Relaxed point defects in Cd2ZnO3 (Cmc21)

Each is one defect in a periodic cell, named by the atoms that it adds and removes. Nearby atoms may have rearranged, and its site needn't be the most stable one. Unless it was free, the lattice is the bulk crystal's, which may come from another functional.

One O vacancy (Cd24O35Zn12, charge +2), relaxed in r2SCAN:
71
Lattice="10.5471 0 0 0 0 10.9116 5.2735 -9.1175 5.4558" pbc="T T T"
O 5.254 -0.816 0.771
Cd 3.6 -4.139 2.738
Zn 10.531 -4.048 2.746
Cd 1.731 -1.421 2.706
Cd 8.816 -1.069 2.721
Zn 5.287 -0.993 2.72
Cd 6.986 -4.075 2.766
O 8.916 -5.005 3.247
O 12.182 -4.958 3.274
O 3.691 -1.98 3.288
O 6.895 -1.946 3.27
O 5.298 -5.264 3.501
O 10.495 -2.223 3.513
Cd 7.004 -8.071 5.366
Cd 14.077 -8.075 5.427
Zn 10.548 -8.139 5.462
Zn 5.282 -5.099 5.451
Cd 8.824 -5.007 5.463
Cd 12.264 -5.033 5.505
Zn 10.516 -2.082 5.481
Cd 3.597 -2.03 5.518
Cd 6.979 -1.978 5.495
O 1.628 -1.1 5.901
O 8.897 -7.168 6.011
O 12.163 -7.171 6.031
O 3.665 -4.164 6.036
O 6.89 -4.126 5.977
O 8.924 -1.097 6.012
O 5.302 -6.947 6.192
O 10.544 -3.885 6.233
O 5.264 -0.822 6.235
Zn 4.928 -6.833 8.045
Cd 9.127 -6.971 8.159
Cd 6.981 -4.045 8.191
Zn 10.559 -3.998 8.194
Cd 1.706 -1.103 8.177
Cd 8.828 -1.06 8.235
Zn 5.285 -0.951 8.197
Cd 12.299 -7.167 8.251
Cd 3.531 -4.044 8.257
O 12.158 -5.022 8.712
O 8.909 -4.946 8.744
O 3.653 -1.919 8.71
O 6.885 -1.935 8.729
O 14.252 -8.069 8.765
O 10.554 -8.316 8.967
O 5.296 -5.233 8.953
O 10.559 -2.204 8.958
Zn 10.546 -8.15 10.935
Zn 5.268 -5.076 10.928
Cd 12.248 -5.017 10.945
Cd 3.562 -1.962 10.925
Cd 6.966 -1.98 10.95
Zn 10.537 -2.046 10.914
Cd 14.084 -8.087 11.003
Cd 8.83 -4.966 10.977
Cd 6.997 -8.082 11.277
O 12.149 -7.151 11.435
O 8.915 -7.136 11.362
O 3.643 -4.1 11.422
O 8.919 -1.073 11.419
O 6.878 -4.113 11.454
O 1.609 -1.042 11.485
O 5.259 -6.894 11.646
O 10.565 -3.836 11.7
Cd 8.897 -7.115 13.642
Zn 5.26 -7.041 13.635
Cd 12.261 -7.098 13.664
O 6.922 -8.043 14.03
O 14.201 -8.021 14.13
O 10.564 -8.264 14.417

One Cd vacancy (Cd23O36Zn12, charge -2), relaxed in r2SCAN:
71
Lattice="10.5471 0 0 0 0 10.9116 5.2735 -9.1175 5.4558" pbc="T T T"
O 5.32 -0.842 0.768
Cd 1.665 -0.901 2.634
Zn 10.548 -4.011 2.73
Cd 8.845 -1.072 2.749
Zn 5.266 -0.946 2.737
Cd 6.979 -4.103 2.757
Cd 3.533 -4.012 2.774
O 6.884 -1.95 3.242
O 3.609 -1.868 3.24
O 8.92 -4.964 3.276
O 12.17 -4.993 3.258
O 5.235 -5.206 3.492
O 10.583 -2.195 3.476
Zn 10.623 -8.144 5.471
Cd 14.339 -8.105 5.502
Zn 5.269 -5.118 5.473
Cd 8.779 -5.078 5.511
Cd 12.262 -5.072 5.497
Zn 10.564 -2.096 5.45
Cd 6.971 -1.968 5.47
Cd 3.506 -1.92 5.469
O 12.308 -7.222 5.933
O 3.636 -4.069 5.926
O 9.081 -7.14 5.962
O 6.878 -4.083 5.966
O 8.927 -1.11 5.966
O 1.583 -1.152 6.092
O 10.536 -3.909 6.201
O 5.269 -0.814 6.195
O 5.247 -6.809 6.325
Cd 8.727 -7.219 8.089
Cd 12.278 -7.153 8.157
Zn 5.325 -7.053 8.219
Cd 3.556 -4.08 8.154
Cd 6.985 -4.117 8.193
Zn 10.523 -4.071 8.164
Cd 8.857 -1.062 8.197
Zn 5.278 -0.978 8.161
Cd 1.685 -1.034 8.381
O 14.211 -8.056 8.708
O 8.904 -5.055 8.691
O 12.175 -5.011 8.696
O 3.671 -1.955 8.712
O 6.905 -1.967 8.675
O 10.539 -8.248 8.935
O 10.509 -2.276 8.949
O 6.876 -8.005 8.964
O 5.252 -5.203 8.959
Zn 10.534 -8.103 10.906
Cd 14.106 -8.086 10.92
Zn 5.231 -5.054 10.915
Cd 8.803 -5.1 10.919
Cd 12.276 -5.014 10.936
Zn 10.542 -2.124 10.928
Cd 6.988 -2.004 10.907
Cd 3.537 -1.887 10.953
Cd 6.972 -8.07 11.227
O 12.18 -7.159 11.444
O 6.89 -4.129 11.439
O 1.579 -1.176 11.405
O 8.916 -1.134 11.434
O 3.633 -4.055 11.457
O 8.976 -7.161 11.551
O 5.154 -6.834 11.663
O 10.508 -3.945 11.672
Zn 5.259 -7.01 13.647
O 6.893 -8.019 13.67
Cd 12.302 -7.132 13.677
Cd 8.838 -7.147 13.846
O 14.227 -8.055 14.174
O 10.611 -8.31 14.404

One interstitial O atom (Cd24O37Zn12, charge -1, atomic moments summing to 0.9 μB), loosely relaxed in r2SCAN:
73
Lattice="10.5471 0 0 0 0 10.9116 5.2735 -9.1175 5.4558" pbc="T T T"
O 5.238 -0.909 0.737
Cd 7.021 -4.105 2.741
Cd 1.645 -1.007 2.69
Zn 5.275 -0.948 2.705
Zn 10.563 -4.024 2.774
Cd 8.827 -1.07 2.8
Cd 3.61 -4.019 2.949
O 6.865 -1.968 3.239
O 3.607 -1.824 3.21
O 8.947 -5.016 3.296
O 12.191 -4.981 3.269
O 5.34 -5.263 3.49
O 10.555 -2.215 3.517
Zn 10.422 -8.253 5.416
Cd 7.109 -8.142 5.388
Cd 3.536 -1.778 5.435
Zn 5.332 -5.107 5.466
Cd 8.894 -5.055 5.538
Cd 12.375 -5.032 5.504
Zn 10.544 -2.085 5.485
Cd 6.971 -2.004 5.474
Cd 14.202 -7.968 5.554
O 12.053 -7.284 5.675
O 3.792 -3.896 5.696
O 6.962 -4.118 5.994
O 8.916 -1.117 6.008
O 1.573 -1.046 6.018
O 8.948 -7.181 6.062
O 5.543 -6.923 6.161
O 10.63 -3.894 6.244
O 5.314 -0.778 6.205
O 13.809 -6.116 6.963
Cd 3.497 -4.159 8.043
Cd 12.268 -7.09 8.131
Zn 5.134 -7.009 8.114
Cd 6.948 -4.092 8.221
Zn 10.551 -4.019 8.223
Cd 1.702 -1.102 8.236
Zn 5.243 -1.025 8.159
Cd 8.808 -1.026 8.23
Cd 8.783 -7.157 8.281
O 6.807 -8.008 8.699
O 8.9 -4.99 8.673
O 3.641 -2.057 8.665
O 6.875 -1.945 8.729
O 14.186 -8.107 8.833
O 10.616 -8.24 8.917
O 12.096 -4.964 8.9
O 5.246 -5.218 8.972
O 10.499 -2.2 8.96
Zn 10.6 -8.09 10.903
Cd 6.906 -8.046 10.907
Zn 5.255 -5.09 10.93
Cd 8.853 -5.001 10.892
Cd 3.565 -2.118 10.903
Zn 10.525 -2.066 10.925
Cd 14.055 -8.066 11.023
Cd 7.027 -1.963 10.957
Cd 12.286 -5.039 11.088
O 8.904 -7.167 11.314
O 6.911 -4.118 11.425
O 1.651 -1.142 11.375
O 8.947 -1.031 11.476
O 12.147 -7.165 11.629
O 3.678 -4.159 11.615
O 5.243 -6.895 11.691
O 10.516 -3.855 11.72
Cd 8.822 -7.101 13.542
Zn 5.28 -7.055 13.65
Cd 12.224 -7.166 13.884
O 6.923 -8.059 14.083
O 14.228 -8.028 14.218
O 10.412 -8.346 14.365

One interstitial Cd atom (Cd25O36Zn12, charge +2), loosely relaxed in r2SCAN:
73
Lattice="10.5471 0 0 0 0 10.9116 5.2735 -9.1175 5.4558" pbc="T T T"
O 5.259 -0.785 0.721
Cd 3.711 -3.991 2.624
Cd 6.972 -4.05 2.722
Zn 10.488 -4.012 2.656
Zn 5.302 -0.867 2.688
Cd 1.718 -1.176 2.764
Cd 8.903 -1.098 2.754
O 8.906 -5.001 3.204
O 6.904 -1.894 3.19
O 3.727 -1.893 3.265
O 5.28 -5.192 3.532
O 10.563 -2.297 3.561
Cd 12.407 -4.809 5.065
Zn 10.475 -8.238 5.216
Cd 14.085 -7.997 5.445
Cd 8.757 -4.982 5.398
Cd 6.998 -1.989 5.416
O 12.106 -7.038 5.488
Zn 5.268 -5.099 5.495
Zn 10.56 -2.163 5.522
Cd 3.579 -1.981 5.492
Cd 7.058 -8.026 5.581
O 3.655 -4.117 6.015
O 6.877 -4.106 5.991
O 1.613 -1.155 6.024
O 9.054 -7.104 6.107
O 8.941 -1.256 6.108
O 5.305 -0.822 6.149
O 5.27 -6.921 6.234
O 10.637 -4.048 6.244
Cd 10.928 -6.264 7.16
Zn 5.264 -1.033 8.109
Zn 5.286 -7.081 8.191
Cd 3.504 -4.133 8.233
Cd 6.97 -4.083 8.206
Cd 1.755 -0.968 8.241
Zn 10.535 -3.843 8.266
Cd 8.778 -1.077 8.333
Cd 8.646 -7.191 8.451
O 8.974 -5.002 8.619
O 3.645 -1.988 8.649
O 6.82 -8.168 8.73
O 10.636 -8.124 8.846
O 12.089 -5.09 8.76
O 6.848 -1.967 8.759
O 5.265 -5.274 8.913
O 14.465 -8.206 9.014
O 10.59 -2.106 8.986
Cd 12.645 -7.233 9.081
Zn 10.536 -8.142 10.92
Zn 5.288 -5.123 10.87
Cd 8.797 -4.984 10.871
Cd 3.573 -1.966 10.869
Zn 10.555 -1.96 10.948
Cd 6.914 -8.156 10.954
Cd 6.988 -1.968 10.987
Cd 12.231 -4.955 11.135
O 8.887 -7.161 11.248
Cd 14.287 -8.22 11.331
O 3.674 -4.107 11.323
O 12.238 -7.195 11.372
O 6.879 -4.11 11.413
O 8.918 -0.999 11.439
O 1.662 -1.058 11.459
O 10.461 -3.796 11.613
O 5.367 -6.856 11.762
Cd 8.773 -7.093 13.494
Cd 12.241 -7.137 13.697
Zn 5.326 -7.001 13.735
O 12.233 -4.926 13.799
O 14.218 -8.018 14.078
O 10.454 -8.297 14.2
O 6.933 -7.976 14.271

One interstitial Zn atom (Cd24O36Zn13, charge +2), relaxed in r2SCAN:
73
Lattice="10.5471 0 0 0 0 10.9116 5.2735 -9.1175 5.4558" pbc="T T T"
O 1.467 -0.912 0.694
O 9.079 -0.91 0.69
O 5.272 -0.82 0.752
Zn 10.552 -4.05 2.695
Zn 5.28 -0.974 2.709
Cd 3.592 -4.18 2.774
Cd 6.965 -4.183 2.771
Cd 1.87 -1.228 3.009
Cd 8.681 -1.227 3.01
O 8.936 -5.015 3.245
O 12.169 -5.014 3.246
O 3.778 -2.059 3.328
O 6.78 -2.064 3.324
O 5.278 -5.352 3.537
O 10.548 -2.237 3.457
Cd 7.126 -7.963 5.22
Cd 13.972 -7.959 5.216
Zn 10.551 -2.105 5.44
Zn 10.548 -8.122 5.458
Zn 5.278 -5.175 5.497
Cd 8.851 -5.014 5.477
Cd 12.244 -5.017 5.479
Cd 3.646 -2.058 5.562
Cd 6.902 -2.054 5.558
O 1.656 -1.107 5.833
O 8.897 -1.11 5.831
O 12.155 -7.151 6.008
O 8.945 -7.146 6.004
O 3.668 -4.2 6.028
O 6.882 -4.193 6.03
O 5.274 -7.071 6.222
O 10.549 -3.865 6.242
O 5.273 -0.807 6.292
Zn 5.273 -8.939 7.094
Cd 1.695 -1.08 8.075
Cd 8.862 -1.081 8.076
Cd 8.792 -7.171 8.216
Cd 12.318 -7.173 8.218
Zn 10.555 -4.062 8.203
Cd 3.5 -3.99 8.245
Cd 7.056 -3.989 8.247
Zn 5.278 -6.777 8.293
Zn 5.277 -0.948 8.267
O 6.753 -8.113 8.57
O 14.356 -8.117 8.577
O 8.923 -5.027 8.699
O 12.184 -5.03 8.701
O 3.613 -1.867 8.788
O 6.942 -1.865 8.79
O 10.555 -8.295 8.907
O 10.552 -2.209 8.923
O 5.277 -5.047 8.98
Zn 10.549 -8.17 10.868
Cd 6.961 -8.063 10.87
Cd 14.136 -8.063 10.878
Cd 8.819 -5.023 10.92
Cd 12.27 -5.024 10.923
Zn 10.548 -2.098 10.866
Zn 5.268 -4.955 10.953
Cd 3.471 -1.892 11.011
Cd 7.074 -1.893 11.014
O 8.909 -7.182 11.32
O 12.188 -7.182 11.324
O 5.276 -6.834 11.549
O 3.614 -4.036 11.463
O 6.926 -4.037 11.46
O 10.545 -3.868 11.645
Zn 5.278 -7.061 13.508
Cd 8.882 -7.125 13.541
Cd 12.222 -7.123 13.542
O 6.908 -8.047 13.974
O 14.194 -8.047 13.972
O 10.553 -8.237 14.407

O in place of one Cd atom (Cd23O37Zn12, charge -2), loosely relaxed in r2SCAN:
72
Lattice="10.5471 0 0 0 0 10.9116 5.2735 -9.1175 5.4558" pbc="T T T"
O 5.36 -0.843 0.77
Cd 1.602 -0.742 2.396
Cd 7.003 -4.109 2.736
Zn 10.597 -3.976 2.736
Zn 5.255 -0.938 2.74
Cd 3.512 -3.956 2.817
Cd 8.832 -1.116 2.81
O 3.534 -1.787 3.169
O 12.186 -4.999 3.29
O 8.955 -4.923 3.277
O 6.844 -1.974 3.267
O 10.674 -2.141 3.438
O 5.234 -5.197 3.477
Cd 14.261 -8.282 5.432
Zn 5.275 -5 5.415
Zn 10.632 -2.088 5.419
Cd 3.43 -1.839 5.405
Zn 10.667 -8.152 5.467
Cd 8.828 -5.061 5.507
Cd 12.308 -5.105 5.521
Cd 6.94 -1.987 5.489
O 12.368 -7.256 5.932
O 3.642 -3.992 5.887
O 8.932 -1.169 5.9
O 9.168 -7.108 5.985
O 6.912 -4.11 5.986
O 5.755 -7.836 6.124
O 10.591 -3.906 6.176
O 1.564 -1.145 6.225
O 5.241 -0.822 6.176
O 4.956 -6.549 6.523
Cd 8.735 -7.212 8.092
Zn 10.552 -4.071 8.138
Cd 3.564 -4.039 8.118
Cd 8.865 -1.109 8.123
Zn 5.269 -0.972 8.142
Cd 12.305 -7.169 8.159
Cd 6.986 -4.148 8.216
Zn 5.291 -7.062 8.406
O 6.904 -1.975 8.635
Cd 1.687 -0.982 8.56
O 8.927 -5.046 8.684
O 12.206 -5.018 8.664
O 3.689 -1.947 8.733
O 14.201 -8.096 8.766
O 10.551 -8.239 8.93
O 10.484 -2.293 8.938
O 6.897 -7.985 9.01
O 5.228 -5.168 9.002
Zn 10.545 -8.106 10.899
Cd 8.84 -5.113 10.912
Cd 12.317 -5.033 10.905
Zn 10.516 -2.19 10.916
Cd 6.969 -2.055 10.864
Cd 14.109 -8.124 10.979
Zn 5.238 -5.078 10.956
Cd 3.618 -1.949 10.971
O 1.617 -1.259 11.209
Cd 6.998 -8.09 11.276
O 12.189 -7.169 11.437
O 6.912 -4.169 11.432
O 3.65 -4.089 11.513
O 8.889 -1.283 11.506
O 8.999 -7.163 11.567
O 5.164 -6.863 11.675
O 10.557 -3.994 11.679
O 6.925 -7.976 13.689
Cd 12.307 -7.118 13.664
Zn 5.264 -7.023 13.671
Cd 8.876 -7.115 13.859
O 14.222 -8.092 14.12
O 10.634 -8.311 14.402

O in place of one Cd atom (Cd23O37Zn12, charge -1, atomic moments summing to 0.9 μB), loosely relaxed in r2SCAN:
72
Lattice="10.5471 0 0 0 0 10.9116 5.2735 -9.1175 5.4558" pbc="T T T"
O 5.397 -0.829 0.787
Cd 1.666 -0.893 2.501
Cd 7.005 -4.126 2.702
Zn 10.551 -4.01 2.747
Cd 3.513 -3.992 2.757
Cd 8.849 -1.117 2.832
Zn 5.286 -0.971 2.753
O 3.596 -1.852 3.229
O 8.927 -4.966 3.297
O 12.176 -4.998 3.261
O 6.884 -1.999 3.264
O 5.233 -5.209 3.462
O 10.65 -2.183 3.471
Zn 5.254 -4.913 5.37
Zn 10.611 -2.086 5.446
Cd 14.125 -8.202 5.46
Zn 10.611 -8.14 5.479
Cd 8.778 -5.109 5.524
Cd 12.227 -5.032 5.49
Cd 6.972 -1.988 5.487
Cd 3.471 -1.896 5.461
O 5.953 -7.729 5.817
O 8.937 -1.103 5.89
O 9.046 -7.178 5.984
O 12.297 -7.173 5.973
O 3.617 -4.073 5.95
O 6.88 -4.112 6.013
O 10.504 -3.901 6.197
O 1.585 -1.186 6.216
O 5.265 -0.842 6.196
O 5.295 -6.69 6.426
Cd 8.746 -7.243 8.127
Cd 8.881 -1.054 8.115
Cd 12.24 -7.129 8.204
Cd 7 -4.099 8.247
Zn 10.511 -4.062 8.16
Cd 3.52 -4.025 8.183
Zn 5.29 -0.968 8.163
Zn 5.316 -7.072 8.506
Cd 1.69 -1.009 8.536
O 14.197 -8.056 8.651
O 8.908 -5.075 8.686
O 12.166 -4.993 8.698
O 3.699 -1.929 8.736
O 6.936 -1.943 8.663
O 5.227 -5.187 8.94
O 10.47 -2.276 8.948
O 10.546 -8.278 8.953
O 6.888 -8.059 8.983
Zn 10.542 -8.131 10.921
Cd 14.09 -8.081 10.903
Zn 5.234 -5.058 10.921
Cd 8.822 -5.14 10.913
Cd 12.271 -4.991 10.937
Zn 10.534 -2.164 10.92
Cd 7.035 -2.015 10.891
Cd 3.644 -1.903 10.974
Cd 7.001 -8.13 11.268
O 1.633 -1.258 11.277
O 12.182 -7.149 11.414
O 6.905 -4.145 11.394
O 3.644 -4.071 11.453
O 8.951 -1.153 11.514
O 8.986 -7.187 11.562
O 5.173 -6.862 11.625
O 10.496 -3.963 11.691
Cd 12.3 -7.117 13.638
Zn 5.272 -7.027 13.629
O 6.913 -8.005 13.67
Cd 8.861 -7.15 13.856
O 14.231 -8.047 14.181
O 10.641 -8.301 14.418

O in place of one Cd atom (Cd23O37Zn12, charge +1, atomic moments summing to 0.9 μB), loosely relaxed in r2SCAN:
72
Lattice="10.5471 0 0 0 0 10.9116 5.2735 -9.1175 5.4558" pbc="T T T"
O 5.302 -0.811 0.755
Cd 3.595 -4.069 2.704
Cd 7.017 -4.114 2.723
Zn 10.559 -4.033 2.734
Cd 1.7 -1.044 2.709
Zn 5.281 -0.982 2.731
Cd 8.87 -1.108 2.763
O 12.206 -5.011 3.181
O 6.903 -1.971 3.219
O 3.659 -1.943 3.249
O 8.946 -5.023 3.305
O 5.293 -5.247 3.49
O 10.568 -2.246 3.514
Zn 10.98 -8.324 5.309
Zn 5.32 -4.987 5.411
Cd 12.267 -5.008 5.401
Cd 6.99 -1.9 5.446
Cd 8.748 -4.97 5.491
Zn 10.562 -2.117 5.482
Cd 3.55 -2.026 5.483
Cd 14.285 -8.081 5.587
O 6.824 -7.574 5.697
O 12.295 -7.142 5.974
O 3.667 -4.2 6.002
O 6.869 -4.014 5.998
O 8.953 -1.074 5.96
O 1.626 -1.255 6.102
O 7.969 -7.051 6.2
O 10.516 -3.97 6.197
O 5.25 -0.822 6.195
O 5.627 -6.884 6.268
Cd 12.239 -7.092 8.212
Cd 3.538 -4.067 8.232
Zn 10.527 -4.056 8.172
Cd 6.982 -4.026 8.221
Zn 5.279 -0.972 8.153
Cd 8.867 -1.01 8.194
Zn 5.364 -7.078 8.363
Cd 1.699 -1.08 8.374
O 14.222 -8.025 8.507
Cd 8.689 -7.211 8.511
O 8.889 -5.047 8.626
O 12.159 -4.981 8.734
O 3.693 -1.942 8.729
O 6.916 -1.893 8.72
O 10.538 -8.276 8.89
O 5.284 -5.232 8.902
O 6.812 -8.149 9.01
O 10.494 -2.265 8.951
Cd 14.117 -8.093 10.783
Zn 10.547 -8.142 10.885
Zn 5.248 -5.092 10.882
Cd 8.831 -5.025 10.885
Zn 10.529 -2.089 10.915
Cd 7.015 -2.031 10.942
Cd 3.544 -1.908 10.949
Cd 12.264 -5.012 10.966
Cd 6.924 -8.173 11.261
O 8.932 -7.157 11.331
O 12.193 -7.188 11.36
O 6.887 -4.152 11.416
O 3.655 -4.065 11.389
O 1.582 -1.165 11.438
O 8.924 -1.095 11.451
O 5.129 -6.867 11.639
O 10.514 -3.893 11.682
O 6.923 -8.046 13.629
Cd 8.866 -7.131 13.619
Cd 12.376 -7.139 13.576
Zn 5.273 -7.045 13.626
O 14.255 -8.02 14.293
O 10.602 -8.242 14.362

O in place of one Zn atom (Cd24O37Zn11, charge +2), loosely relaxed in r2SCAN:
72
Lattice="10.5471 0 0 0 0 10.9116 5.2735 -9.1175 5.4558" pbc="T T T"
O 5.301 -0.833 0.764
Cd 3.547 -4.079 2.744
Cd 6.999 -4.076 2.662
Zn 10.541 -4.013 2.734
Cd 1.744 -1.084 2.721
Zn 5.303 -0.97 2.725
Cd 8.886 -1.138 2.755
O 8.912 -4.972 3.244
O 12.165 -4.99 3.225
O 3.697 -1.959 3.241
O 6.939 -1.94 3.239
O 5.291 -5.213 3.423
O 10.592 -2.204 3.517
Zn 10.559 -8.156 5.449
Cd 14.092 -8.079 5.393
Zn 5.249 -5.09 5.399
Cd 12.224 -5.017 5.444
Cd 8.796 -5.022 5.472
Zn 10.574 -2.064 5.487
Cd 3.547 -1.95 5.464
Cd 6.959 -2.033 5.477
Cd 7.008 -8.068 5.626
O 3.634 -4.112 5.93
O 8.913 -1.097 5.904
O 8.972 -7.151 5.975
O 12.185 -7.162 5.974
O 5.238 -6.907 5.965
O 6.849 -4.153 6.033
O 1.619 -1.099 6.062
O 10.522 -3.878 6.219
O 5.283 -0.838 6.208
Cd 3.436 -4.022 8.12
Cd 8.915 -7.144 8.201
Cd 12.211 -7.036 8.161
Cd 6.955 -4.184 8.235
Zn 10.488 -3.994 8.181
Cd 8.788 -1.112 8.165
Zn 5.279 -0.983 8.167
Cd 1.708 -1.033 8.287
O 4.99 -6.842 8.417
O 7.09 -8.137 8.734
O 8.902 -5.011 8.724
O 12.12 -4.947 8.726
O 3.672 -1.966 8.717
O 6.861 -2.04 8.681
O 14.396 -7.53 8.858
O 10.508 -2.198 8.946
O 10.652 -8.293 8.954
O 5.028 -5.489 8.959
Cd 7.037 -8.099 10.906
Zn 10.573 -8.147 10.925
Zn 10.536 -2.057 10.907
Cd 3.591 -1.988 10.947
Cd 6.995 -1.98 10.908
Cd 8.853 -5.071 10.951
Cd 12.229 -4.999 10.958
Zn 5.243 -5.166 11.058
Cd 14.145 -8.058 11.174
O 6.87 -4.15 11.307
O 12.197 -7.15 11.407
O 3.656 -4.146 11.409
O 1.633 -1.123 11.412
O 8.967 -7.188 11.489
O 8.922 -1.061 11.484
O 5.368 -6.948 11.749
O 10.514 -3.849 11.688
Zn 5.324 -7.079 13.73
Cd 8.838 -7.136 13.714
Cd 12.234 -7.122 13.653
O 14.193 -8.069 14.052
O 6.92 -8.034 14.279
O 10.571 -8.311 14.402

O in place of one Zn atom (Cd24O37Zn11, charge -2), relaxed in r2SCAN:
72
Lattice="10.5471 0 0 0 0 10.9116 5.2735 -9.1175 5.4558" pbc="T T T"
O 5.25 -0.884 0.756
Cd 3.546 -4.088 2.723
Zn 10.54 -4.041 2.726
Zn 5.279 -0.976 2.738
Cd 7.12 -3.992 2.822
Cd 1.783 -1.139 2.779
Cd 8.926 -1.021 2.76
O 12.166 -4.984 3.245
O 8.977 -5.054 3.313
O 3.724 -1.996 3.339
O 6.95 -1.858 3.271
O 5.341 -5.047 3.38
O 10.557 -2.249 3.502
O 5.415 -6.901 5.349
Zn 10.444 -8.204 5.43
Zn 5.351 -5.004 5.377
Cd 8.848 -5.081 5.539
Cd 12.276 -4.98 5.464
Zn 10.555 -2.036 5.466
Cd 7.058 -1.867 5.491
Cd 7.042 -8.204 5.588
Cd 3.583 -2.04 5.565
Cd 14.127 -7.948 5.672
O 12.042 -7.143 5.795
O 6.959 -4.02 5.939
O 3.686 -4.188 6.012
O 1.643 -1.106 5.985
O 8.993 -0.979 5.995
O 8.921 -7.185 6.078
O 10.548 -3.851 6.212
O 5.282 -0.822 6.212
O 14.257 -7.147 7.878
Cd 11.984 -7.023 8.041
Cd 3.694 -4.49 8.248
Cd 7.031 -4.035 8.17
Zn 10.565 -3.964 8.18
Cd 1.792 -1.138 8.207
Zn 5.262 -1.049 8.174
Cd 8.902 -0.948 8.242
Cd 8.677 -7.136 8.31
O 3.696 -2.155 8.593
O 6.9 -8.2 8.719
O 8.971 -4.983 8.665
O 12.138 -4.951 8.75
O 6.963 -1.873 8.696
O 10.488 -8.282 8.94
O 13.836 -8.131 8.962
O 10.552 -2.181 8.964
O 5.499 -5.048 9.164
Cd 3.632 -2.12 10.804
Cd 6.868 -8.061 10.877
Zn 10.54 -8.135 10.905
Cd 8.814 -5.023 10.885
Zn 10.562 -2.066 10.93
Cd 7.037 -1.937 10.918
Cd 12.233 -5.066 10.967
Zn 5.389 -5.096 11.057
Cd 14.167 -7.881 11.152
O 8.887 -7.162 11.362
O 3.642 -4.206 11.438
O 1.713 -1.233 11.447
O 6.995 -4.028 11.542
O 8.976 -1.038 11.462
O 12.114 -7.169 11.564
O 10.519 -3.879 11.676
O 5.366 -6.86 11.914
Cd 8.781 -7.147 13.579
Cd 12.186 -7.167 13.819
Zn 5.345 -7.02 14.01
O 6.972 -8.156 14.185
O 14.158 -7.973 14.203
O 10.431 -8.361 14.383

O in place of one Zn atom (Cd24O37Zn11, charge +1, atomic moments summing to 0.9 μB), loosely relaxed in r2SCAN:
72
Lattice="10.5471 0 0 0 0 10.9116 5.2735 -9.1175 5.4558" pbc="T T T"
O 5.305 -0.836 0.761
Cd 3.546 -4.094 2.749
Cd 7.001 -4.067 2.66
Zn 10.53 -4.006 2.73
Cd 1.764 -1.107 2.72
Zn 5.315 -0.974 2.725
Cd 8.898 -1.063 2.784
O 8.907 -4.977 3.241
O 12.153 -4.986 3.227
O 3.723 -1.979 3.244
O 6.964 -1.931 3.233
O 5.3 -5.204 3.426
O 10.581 -2.196 3.506
Zn 10.559 -8.156 5.448
Cd 14.087 -8.084 5.372
Zn 5.246 -5.079 5.403
Cd 12.217 -5.016 5.447
Cd 8.789 -5.021 5.47
Zn 10.574 -2.063 5.479
Cd 6.96 -2.033 5.47
Cd 3.543 -1.945 5.461
Cd 7.008 -8.07 5.652
O 3.622 -4.108 5.934
O 8.909 -1.089 5.891
O 12.187 -7.162 5.968
O 8.975 -7.145 5.973
O 5.225 -6.903 5.957
O 6.847 -4.148 6.046
O 1.616 -1.095 6.06
O 10.512 -3.877 6.215
O 5.287 -0.841 6.207
Cd 3.436 -4.029 8.12
Cd 8.782 -1.116 8.149
Cd 8.94 -7.142 8.203
Cd 12.23 -7.036 8.158
Cd 6.927 -4.206 8.25
Zn 10.48 -3.99 8.181
Zn 5.279 -0.989 8.167
Cd 1.705 -1.029 8.284
O 4.979 -6.86 8.432
O 7.132 -8.158 8.71
O 8.892 -5.007 8.722
O 12.113 -4.947 8.726
O 6.862 -2.052 8.685
O 3.67 -1.97 8.718
O 14.374 -7.561 8.871
O 10.5 -2.192 8.947
O 10.678 -8.296 8.954
O 5.007 -5.49 8.974
Cd 7.033 -8.096 10.873
Zn 10.575 -8.147 10.924
Zn 10.531 -2.053 10.91
Cd 3.595 -1.991 10.945
Cd 7.007 -1.977 10.912
Cd 8.845 -5.076 10.951
Cd 12.224 -4.999 10.953
Zn 5.237 -5.168 11.056
Cd 14.153 -8.045 11.19
O 6.865 -4.145 11.303
O 12.195 -7.144 11.414
O 3.649 -4.145 11.411
O 1.636 -1.131 11.408
O 8.966 -7.188 11.485
O 8.925 -1.052 11.502
O 10.508 -3.852 11.679
O 5.384 -6.947 11.75
Zn 5.341 -7.074 13.74
Cd 8.831 -7.146 13.712
Cd 12.227 -7.118 13.656
O 14.191 -8.066 14.031
O 6.927 -8.04 14.297
O 10.571 -8.315 14.4
